Relaxed surfaces of TaCu3Li4P4 (P-43m)

Miller indices refer to the conventional cell with roughly a = 5.7 Å. A slab's termination, or an adsorbate's site, needn't be the most stable one. Unless it was free, the lattice is the bulk crystal's, which may come from another functional.

A (100) slab with Cu2Li5P4Ta beyond the crystal's formula (5 Cu, 9 Li, 8 P and 2 Ta atoms), relaxed in r2SCAN+rVV10:
24
Lattice="5.6782 0 0 0 5.6782 0 0 0 26.2564" pbc="T T F"
Li 1.618 1.381 8.327
Li 4.06 3.824 8.327
P 4.287 1.154 8.91
P 1.391 4.051 8.91
Cu 0 2.603 10.308
Ta 0 5.442 10.256
Cu 2.839 5.442 10.308
Li 2.839 2.603 10.409
P 1.354 1.117 11.665
P 4.324 4.088 11.665
Li 0 2.603 13.128
Li 2.839 2.603 13.128
Cu 0 5.442 13.128
Li 2.839 5.442 13.128
P 4.324 1.117 14.592
P 1.354 4.088 14.592
Li 2.839 2.603 15.847
Cu 0 2.603 15.948
Cu 2.839 5.442 15.948
Ta 0 5.442 16.001
P 1.391 1.154 17.346
P 4.287 4.051 17.346
Li 4.06 1.381 17.929
Li 1.618 3.824 17.929

A (100) slab with Cu2Li12P8Ta2 beyond the crystal's formula (8 Cu, 20 Li, 16 P and 4 Ta atoms), relaxed in r2SCAN+rVV10:
48
Lattice="5.6782 0 0 0 11.3564 0 0 0 26.2564" pbc="T T F"
Li 3.976 0.959 8.097
Li 1.925 4.718 8.098
Li 4.138 7.282 8.346
Li 1.764 9.752 8.345
P 1.525 1.159 8.811
P 4.377 4.52 8.812
P 1.53 7.151 8.939
P 4.372 9.884 8.938
Li 0.112 2.839 10.103
Li 2.951 2.839 10.186
Ta 0.127 5.741 10.259
Cu 2.969 5.765 10.35
Ta 0.096 11.294 10.259
Cu 2.933 11.269 10.349
Cu 0.112 8.517 10.35
Li 2.951 8.517 10.48
P 4.393 1.321 11.619
P 1.509 4.357 11.619
P 4.466 7.056 11.717
P 1.436 9.979 11.716
Li 0.112 2.839 13.035
Li 2.951 2.839 13.029
Cu 0.08 0 13.128
Li 2.952 0 13.128
Cu 0.143 5.678 13.128
Li 2.95 5.678 13.128
Li 0.112 8.517 13.222
Li 2.951 8.517 13.228
P 1.436 1.377 14.54
P 4.466 4.301 14.54
P 1.509 7 14.638
P 4.393 10.035 14.638
Li 2.951 2.839 15.776
Cu 2.933 0.087 15.907
Cu 0.112 2.839 15.906
Cu 2.969 5.591 15.907
Ta 0.096 0.062 15.998
Ta 0.127 5.616 15.997
Li 2.951 8.517 16.071
Li 0.112 8.517 16.153
P 4.372 1.473 17.318
P 1.53 4.206 17.318
P 4.377 6.837 17.445
P 1.525 10.198 17.445
Li 1.764 1.604 17.911
Li 4.138 4.075 17.911
Li 1.925 6.638 18.159
Li 3.976 10.398 18.16

A (100) slab with CuLi4P4Ta beyond the crystal's formula (10 Cu, 16 Li, 16 P and 4 Ta atoms), relaxed in r2SCAN+rVV10:
46
Lattice="8.0302 0 0 0 8.0302 0 0 0 26.2564" pbc="T T F"
Li 2.311 0.046 8.345
Li 5.8 0.046 8.317
Li 1.703 4.059 8.284
P 4.047 6.058 8.948
P 0.096 1.966 8.953
P 4.047 2.053 8.95
P 0.095 6.144 8.954
Ta 4.077 4.056 10.223
Ta 0.064 0.04 10.307
Cu 2.079 2.035 10.321
Cu 6.07 2.034 10.276
Li 7.982 4.053 10.28
Cu 2.079 6.079 10.318
Cu 6.069 6.08 10.274
Li 4.048 0.04 10.451
P 2.154 4.06 11.631
P 5.972 4.061 11.643
P 1.97 0.04 11.719
P 6.148 0.04 11.676
Cu 0.035 0.035 13.128
Li 2.074 2.074 13.128
Li 6.044 2.062 13.114
Li 0.048 4.064 13.068
Cu 4.065 4.065 13.128
Li 2.062 6.044 13.143
Li 6.056 6.056 13.128
Li 4.064 0.048 13.188
P 0.04 1.97 14.537
P 4.06 2.154 14.625
P 4.061 5.972 14.614
P 0.04 6.148 14.58
Li 0.04 4.048 15.805
Ta 0.04 0.064 15.949
Cu 2.035 2.079 15.936
Cu 6.079 2.079 15.938
Ta 4.056 4.077 16.033
Cu 2.034 6.07 15.98
Cu 6.08 6.069 15.982
Li 4.053 7.982 15.976
P 1.966 0.096 17.303
P 6.144 0.095 17.302
P 2.053 4.047 17.306
P 6.058 4.047 17.308
Li 0.046 2.311 17.911
Li 0.046 5.8 17.939
Li 4.059 1.703 17.973
